Relaxed structures from a DFT study of these cases:
- the sublimation Zn2(C5H11N2)4(s) → Zn2(C5H11N2)4(g) (C5H11N2 has SMILES C=C(C)[N-]N(C)C); molecular crystal, 2 formula units per primitive cell
- the sublimation 1/2 Zn2(C5H11N2)4(s) → ZnC10H22N4(g) (C5H11N2 has SMILES C=C(C)[N-]N(C)C); molecular crystal, 2 formula units per primitive cell
- solid Zn2(C5H11N2)4 (C5H11N2 has SMILES C=C(C)[N-]N(C)C); molecular crystal, 2 formula units per primitive cell
- gaseous Zn2(C5H11N2)4 (C5H11N2 has SMILES C=C(C)[N-]N(C)C); 2 formula units per primitive cell
- gaseous ZnC10H22N4, the monomer of Zn2(C5H11N2)4 (C5H11N2 has SMILES C=C(C)[N-]N(C)C); 2 formula units per primitive cell

They can include metastable forms, forms that only their symmetry keeps from distorting, and reference structures, such as a clean host or a free molecule. Many lattices were held, and may come from another functional.

The crystal (Zn2(C5H11N2)4), relaxed in rev-vdW-DF2 with the lattice free:
{"group": "P2_1", "cell": {"a": 10.899, "b": 8.825, "c": 13.939, "beta": 99.93}, "sites": [["C", "2a", 0.0067, 0.4524, 0.386], ["C", "2a", 0.0175, 0.4953, 0.1186], ["C", "2a", 0.0283, 0.6719, 0.6046], ["C", "2a", 0.0285, 0.9468, 0.985], ["C", "2a", 0.0438, 0.1218, 0.8452], ["C", "2a", 0.0627, 0.8218, 0.6533], ["C", "2a", 0.1676, 0.8271, 0.3691], ["C", "2a", 0.1703, 0.1631, 0.1969], ["C", "2a", 0.1864, 0.31, 0.6505], ["C", "2a", 0.23, 0.6725, 0.865], ["C", "2a", 0.2717, 0.3296, 0.0972], ["C", "2a", 0.309, 0.7403, 0.2663], ["C", "2a", 0.3276, 0.1082, 0.6268], ["C", "2a", 0.3286, 0.6759, 0.7221], ["C", "2a", 0.346, 0.4169, 0.3806], ["C", "2a", 0.3827, 0.543, 0.4489], ["C", "2a", 0.3873, 0.055, 0.8663], ["C", "2a", 0.4184, 0.2104, 0.8411], ["C", "2a", 0.4735, 0.5145, 0.5412], ["C", "2a", 0.4901, 0.8014, 0.0886], ["H", "2a", 0.0082, 0.6758, 0.2202], ["H", "2a", 0.0258, 0.5821, 0.6587], ["H", "2a", 0.0374, 0.823, 0.9905], ["H", "2a", 0.0381, 0.4803, 0.9675], ["H", "2a", 0.04, 0.061, 0.6322], ["H", "2a", 0.0441, 0.442, 0.464], ["H", "2a", 0.0621, 0.18, 0.4443], ["H", "2a", 0.0788, 0.13, 0.2135], ["H", "2a", 0.081, 0.2041, 0.9019], ["H", "2a", 0.0965, 0.8492, 0.3045], ["H", "2a", 0.0997, 0.6378, 0.5614], ["H", "2a", 0.1083, 0.2538, 0.6035], ["H", "2a", 0.1179, 0.0021, 0.0125], ["H", "2a", 0.1217, 0.7979, 0.4309], ["H", "2a", 0.1391, 0.6749, 0.8893], ["H", "2a", 0.1514, 0.3786, 0.7058], ["H", "2a", 0.2091, 0.0667, 0.1619], ["H", "2a", 0.2239, 0.9308, 0.3876], ["H", "2a", 0.2338, 0.386, 0.6054], ["H", "2a", 0.2341, 0.1883, 0.2663], ["H", "2a", 0.2372, 0.7594, 0.2014], ["H", "2a", 0.2523, 0.049, 0.5781], ["H", "2a", 0.2566, 0.4262, 0.0465], ["H", "2a", 0.2748, 0.5621, 0.8843], ["H", "2a", 0.2897, 0.7632, 0.904], ["H", "2a", 0.302, 0.2316, 0.0581], ["H", "2a", 0.3108, 0.6927, 0.6427], ["H", "2a", 0.3475, 0.3597, 0.1584], ["H", "2a", 0.3665, 0.5612, 0.7382], ["H", "2a", 0.3667, 0.8434, 0.2826], ["H", "2a", 0.3695, 0.647, 0.2512], ["H", "2a", 0.3741, 0.3072, 0.4149], ["H", "2a", 0.3777, 0.1841, 0.5837], ["H", "2a", 0.3908, 0.4265, 0.3155], ["H", "2a", 0.3929, 0.0229, 0.6633], ["H", "2a", 0.3972, 0.7478, 0.0775], ["H", "2a", 0.3991, 0.7609, 0.7549], ["H", "2a", 0.4211, 0.03, 0.9436], ["H", "2a", 0.4289, 0.971, 0.8226], ["H", "2a", 0.4335, 0.4341, 0.5882], ["H", "2a", 0.442, 0.9588, 0.4751], ["H", "2a", 0.4807, 0.3034, 0.9834], ["H", "2a", 0.4827, 0.9185, 0.1142], ["H", "2a", 0.4973, 0.6199, 0.5823], ["N", "2a", 0.1073, 0.4201, 0.1749], ["N", "2a", 0.1518, 0.831, 0.7303], ["N", "2a", 0.1547, 0.2907, 0.1293], ["N", "2a", 0.2115, 0.6885, 0.7595], ["N", "2a", 0.2466, 0.7001, 0.3487], ["N", "2a", 0.2728, 0.1949, 0.6996], ["N", "2a", 0.3395, 0.6807, 0.437], ["N", "2a", 0.3699, 0.2812, 0.7617], ["Zn", "2a", 0.1659, 0.4619, 0.3222], ["Zn", "2a", 0.2043, 0.0309, 0.804]]}

A free molecule (20 C, 44 H, 8 N and 2 Zn atoms), relaxed in rev-vdW-DF2:
74
pbc="F F F"
H 5.377 -1.744 -3.148
H 4.578 -3.09 -2.268
H 4.466 -3.015 -4.031
H -1.954 5.53 2.733
H -3.018 4.616 3.856
H -3.295 4.509 2.112
H 0.078 -3.518 1.369
H 1.322 -3.077 2.537
H 1.773 -3.233 0.819
H -3.634 -0.415 -0.938
H -3.456 0.716 -2.279
H -3.473 1.354 -0.613
H -2.245 -0.759 -3.909
H -2.639 -2.501 -3.893
H -0.925 -1.973 -3.978
H -1.53 -3.006 -0.449
H -0.491 -3.345 -1.873
H -2.228 -3.8 -1.889
H -0.089 -1.822 4.192
H -1.77 -2.375 4.427
H -1.421 -0.622 4.262
H -2.76 -1.739 0.969
H -3.052 -0.572 2.302
H -3.315 -2.33 2.56
H 2.107 1.267 -4.713
H 0.548 1.288 -3.806
H 1.166 -0.243 -4.49
H 3.297 2.236 -2.812
H 3.078 1.512 -1.189
H 1.702 2.349 -1.983
H 1.538 2.765 4.271
H 1.627 1.117 3.543
H 0.122 1.668 4.334
H 2.164 3.804 2.151
H 1.296 3.325 0.659
H 2.355 2.139 1.492
H 2.075 -3.346 -2.581
H 1.29 -2.185 -3.677
H -3.248 2.048 2.723
H -1.899 1.512 3.751
H 2.635 -1.067 0.524
H 1.557 0.401 0.639
H -1.391 2.443 -0.675
H 0.162 1.5 -0.847
N 3.393 -0.299 -3.006
N -0.331 3.686 2.636
C 3.23 -1.591 -2.992
C -1.592 3.403 2.793
C 0.681 -1.443 1.288
C -1.638 0.384 -1.172
N -1.915 -1.744 -2.082
N -1.296 -1.806 2.471
N -1.03 -0.714 -1.594
N -0.424 -0.894 1.77
C 4.495 -2.396 -3.12
C -2.508 4.593 2.88
C 0.979 -2.906 1.503
C -3.139 0.517 -1.242
C -1.921 -1.744 -3.542
C -1.509 -3.04 -1.547
C -1.136 -1.637 3.913
C -2.677 -1.589 2.054
C 1.456 0.704 -4.018
C 2.585 1.714 -2.149
C 0.976 1.986 3.724
C 1.652 2.971 1.636
C 1.943 -2.276 -2.793
C -2.153 2.043 2.819
C 1.607 -0.684 0.504
C -0.902 1.465 -0.589
N 2.16 0.44 -2.75
N 0.503 2.505 2.427
Zn 1.001 -1.036 -1.475
Zn -0.97 1.07 1.472

A free molecule (10 C, 22 H, 4 N and 1 Zn atoms), relaxed in rev-vdW-DF2:
37
pbc="F F F"
H -2.89 -1.167 -0.524
H -2.552 -2.547 -1.6
H -2.061 -0.927 -2.112
H 3.508 4.149 -0.961
H 3.569 3.44 -2.611
H 2.328 4.638 -2.223
H -2.819 -3.479 0.468
H -3.355 -3.228 2.148
H -1.772 -4.018 1.82
H -1.021 -0.567 2.9
H -0.751 -2.293 3.301
H -2.381 -1.551 3.506
H 0.195 -2.206 -2.399
H 1.24 -2.207 -0.935
H 1.522 2.18 -3.423
H 0.108 2.42 -2.386
H -0.023 2.415 1.547
H -0.783 0.891 0.95
H -0.646 2.316 -0.129
H 1.947 1.111 2.177
H 2.807 0.171 0.92
H 1.208 -0.402 1.495
N -0.661 -1.898 0.718
N 2.01 2.379 -0.125
C -0.822 -1.766 -0.563
C 1.981 2.689 -1.384
N -1.861 -1.904 1.51
Zn 0.854 0.174 -1.724
C -2.16 -1.583 -1.233
C 2.905 3.796 -1.807
C -2.48 -3.231 1.482
C -1.478 -1.566 2.879
C 0.382 -1.726 -1.427
C 1.138 2.013 -2.408
C -0.154 1.75 0.674
C 1.817 0.487 1.274
N 1.15 1.248 0.205

A free molecule (10 C, 22 H, 4 N and 1 Zn atoms), relaxed in rev-vdW-DF2:
37
pbc="F F F"
H 1.61 -2.857 2.23
H 1.504 -1.245 3.039
H 3.055 -1.857 2.392
H -2.435 2.908 -1.191
H -0.76 3.196 -1.774
H -2.047 2.874 -2.945
H 3.147 0.486 2.566
H 2.439 2.034 3.086
H 3.057 1.854 1.408
H -0.625 1.689 1.154
H 0.813 2.648 0.675
H 0.232 2.675 2.379
H 1.426 -3.017 -0.259
H 2.761 -1.972 -0.779
H 0.301 1.358 -3.166
H -0.693 -0.083 -3.475
H -3.482 -1.659 -1.587
H -2.079 -2.784 -1.664
H -2.199 -1.422 -2.814
H -2.994 -1.265 0.762
H -1.363 -0.677 1.232
H -1.565 -2.36 0.662
N 1.244 0.026 0.723
N -2.062 0.487 -0.959
C 1.655 -1.198 0.889
C -1.377 1.148 -1.846
N 1.196 0.895 1.845
Zn 0.581 -0.713 -1.437
C 1.966 -1.815 2.219
C -1.684 2.616 -1.937
C 2.535 1.337 2.241
C 0.359 2.041 1.489
C 1.728 -1.965 -0.389
C -0.299 0.576 -2.682
C -2.396 -1.737 -1.782
C -1.913 -1.323 0.537
N -1.636 -0.899 -0.842
